Relaxed surfaces of Nb2ZrC3 (P-3m1)

Miller indices refer to the conventional cell with roughly a = 3.2 Å, c = 7.9 Å. A slab's termination, or an adsorbate's site, needn't be the most stable one. Unless it was free, the lattice is the bulk crystal's, which may come from another functional.

A (10-12) slab (15 C, 10 Nb and 5 Zr atoms), relaxed in r2SCAN:
30
Lattice="3.2191 0 0 0 9.6592 0 0 0 24.1933" pbc="T T F"
C 1.61 1.626 7.534
C 1.61 4.763 7.513
C 1.61 8.136 7.539
Zr 0 6.473 7.56
Nb 0 0.054 7.729
Nb 0 3.194 7.691
C 0 0.012 9.807
Nb 1.61 1.553 9.837
C 0 3.188 9.75
C 0 6.527 9.805
Nb 1.61 8.111 9.833
Zr 1.61 4.896 9.868
Nb 0 9.618 12.007
C 1.61 1.556 12.069
Zr 0 3.222 12.097
C 1.61 4.889 12.125
C 1.61 8.052 12.097
Nb 0 6.486 12.187
Zr 1.61 1.549 14.326
C 0 3.256 14.443
Nb 1.61 4.892 14.356
C 0 6.432 14.386
Nb 1.61 7.993 14.36
C 0 9.577 14.388
Nb 0 3.251 16.503
Nb 0 6.391 16.465
Zr 0 9.631 16.633
C 1.61 1.681 16.68
C 1.61 4.819 16.659
C 1.61 7.968 16.655
